Relaxed structures: CsAgAu2Se2

One point defect at a time was put into CsAgAu2Se2: Ag vacancy; Se-on-Ag antisite; Au vacancy. The perfect cell has 36 atoms. Its lattice was held, and the atoms relaxed.

A neutral Ag vacancy in CsAgAu2Se2 (C2/m), 36-atom cell, spin-polarized, relaxed in r2SCAN:
{"group": "C2/m", "cell": {"a": 10.173, "b": 19.495, "c": 11.749, "beta": 95.11}, "sites": [["Ag", "2b", 0, 0.5, 0], ["Ag", "4g", 0, 0.1678, 0], ["Ag", "4h", 0, 0.1694, 0.5], ["Au", "4e", 0.25, 0.25, 0], ["Au", "4f", 0.25, 0.25, 0.5], ["Au", "8j", 0.2416, 0.0843, 0.4959], ["Au", "8j", 0.249, 0.0839, 0.9983], ["Cs", "4i", 0.0033, 0, 0.7474], ["Cs", "8j", 0.0018, 0.3392, 0.2565], ["Se", "4i", 0.1717, 0.5, 0.8568], ["Se", "4i", 0.1734, 0.5, 0.3675], ["Se", "8j", 0.1657, 0.1696, 0.3511], ["Se", "8j", 0.1683, 0.1677, 0.8534]]}

A neutral Ag vacancy in CsAgAu2Se2 (C2/m), 36-atom cell, spin-polarized, relaxed in PBEsol:
{"group": "C2/m", "cell": {"a": 10.047, "b": 18.699, "c": 11.757, "beta": 94.1}, "sites": [["Ag", "2b", 0, 0.5, 0], ["Ag", "4g", 0, 0.168, 0], ["Ag", "4h", 0, 0.1699, 0.5], ["Au", "4e", 0.25, 0.25, 0], ["Au", "4f", 0.25, 0.25, 0.5], ["Au", "8j", 0.2415, 0.0842, 0.4981], ["Au", "8j", 0.2489, 0.084, 0.9978], ["Cs", "4i", 0.0015, 0, 0.7464], ["Cs", "8j", 0.0024, 0.3393, 0.258], ["Se", "4i", 0.17, 0.5, 0.8544], ["Se", "4i", 0.1747, 0.5, 0.3607], ["Se", "8j", 0.1644, 0.1692, 0.3489], ["Se", "8j", 0.1657, 0.168, 0.8504]]}

A neutral Se-on-Ag antisite in CsAgAu2Se2 (C2/m), 36-atom cell, spin-polarized, relaxed in r2SCAN:
{"group": "C2/m", "cell": {"a": 10.173, "b": 19.495, "c": 11.749, "beta": 95.11}, "sites": [["Ag", "2b", 0, 0.5, 0], ["Ag", "4g", 0, 0.1682, 0], ["Ag", "4h", 0, 0.1678, 0.5], ["Au", "4e", 0.25, 0.25, 0], ["Au", "4f", 0.25, 0.25, 0.5], ["Au", "8j", 0.2362, 0.0839, 0.5004], ["Au", "8j", 0.2495, 0.0839, 0.9982], ["Cs", "4i", 0.0065, 0, 0.246], ["Cs", "8j", 0.002, 0.3401, 0.2591], ["Se", "2d", 0, 0.5, 0.5], ["Se", "4i", 0.17, 0.5, 0.8567], ["Se", "4i", 0.1913, 0.5, 0.3529], ["Se", "8j", 0.1677, 0.1684, 0.3524], ["Se", "8j", 0.1683, 0.1676, 0.8533]]}

A neutral Se-on-Ag antisite in CsAgAu2Se2 (C2/m), 36-atom cell, spin-polarized, relaxed in PBEsol:
{"group": "C2/m", "cell": {"a": 10.047, "b": 18.699, "c": 11.757, "beta": 94.1}, "sites": [["Ag", "2b", 0, 0.5, 0], ["Ag", "4g", 0, 0.1682, 0], ["Ag", "4h", 0, 0.165, 0.5], ["Au", "4e", 0.25, 0.25, 0], ["Au", "4f", 0.25, 0.25, 0.5], ["Au", "8j", 0.2453, 0.0836, 0.5027], ["Au", "8j", 0.2488, 0.0838, 0.9972], ["Cs", "4i", 0.0069, 0, 0.2472], ["Cs", "8j", 0.0015, 0.3389, 0.258], ["Se", "2d", 0, 0.5, 0.5], ["Se", "4i", 0.1688, 0.5, 0.8545], ["Se", "4i", 0.1873, 0.5, 0.3442], ["Se", "8j", 0.1656, 0.168, 0.85], ["Se", "8j", 0.1675, 0.1668, 0.3518]]}

A neutral Au vacancy in CsAgAu2Se2 (C2/m), 36-atom cell, relaxed in r2SCAN:
35
Lattice="10.1727 0 -0.058 5.0864 9.7475 -0.029 -0.9788 0 11.7084" pbc="T T T"
Cs 4.967 3.239 0.041
Cs 10.183 6.47 -0.039
Cs 0.095 0.101 0.132
Se 11.716 3.324 1.155
Se 6.691 6.509 1.175
Se 11.81 9.735 1.162
Ag 9.884 3.309 2.82
Au 7.385 1.625 2.884
Au 7.345 4.88 2.879
Au 12.454 4.869 2.853
Ag 4.842 6.498 2.898
Au 7.402 8.127 2.886
Au 12.511 8.117 2.859
Ag 9.972 9.688 2.919
Se 8.046 3.261 4.576
Se 13.166 6.488 4.563
Se 8.14 9.673 4.583
Cs 4.502 3.148 5.693
Cs -0.37 0.01 5.784
Cs 9.673 6.527 5.777
Se 6.285 0.027 6.989
Se 6.201 6.424 7.029
Se 11.259 3.293 7.08
Ag 9.461 9.737 8.632
Au 6.895 1.625 8.738
Au 6.918 8.073 8.688
Au 12.026 8.174 8.691
Au 1.809 1.625 8.767
Ag 9.416 3.26 8.814
Au 6.851 4.823 8.756
Au 11.959 4.924 8.758
Ag 4.352 6.498 8.752
Se 12.676 6.572 10.418
Se 7.618 9.704 10.366
Se 7.506 3.222 10.487

A neutral Au vacancy in CsAgAu2Se2 (C2/m), 36-atom cell, relaxed in PBEsol:
35
Lattice="10.0472 0 0.026 5.0236 9.3496 0.013 -0.8699 0 11.7244" pbc="T T T"
Cs 10.055 6.209 0.045
Cs 0.096 0.093 0.141
Cs 4.9 3.102 0.079
Se 6.635 0 1.2
Se 6.593 6.209 1.191
Se 11.577 3.199 1.257
Ag 9.792 3.18 2.935
Au 7.27 4.657 2.95
Ag 4.806 6.233 2.944
Au 7.34 7.756 2.944
Au 7.318 1.558 2.951
Au 12.319 4.71 2.97
Au 12.389 7.809 2.965
Ag 9.868 9.286 2.979
Se 8.001 3.117 4.701
Se 3.019 6.257 4.697
Se 8.083 9.267 4.657
Cs 4.493 3.023 5.734
Cs -0.311 0.015 5.797
Cs 9.605 6.258 5.869
Se 6.235 0.024 7.027
Se 11.167 3.158 7.146
Se 6.163 6.164 7.059
Ag 9.41 9.341 8.739
Au 1.859 1.558 8.8
Au 6.883 1.558 8.813
Au 6.844 4.626 8.826
Ag 4.371 6.233 8.806
Au 6.903 7.743 8.768
Au 11.946 7.84 8.813
Ag 9.379 3.125 8.899
Au 11.887 4.723 8.87
Se 7.622 9.308 10.493
Se 7.531 3.093 10.599
Se 12.626 6.302 10.579
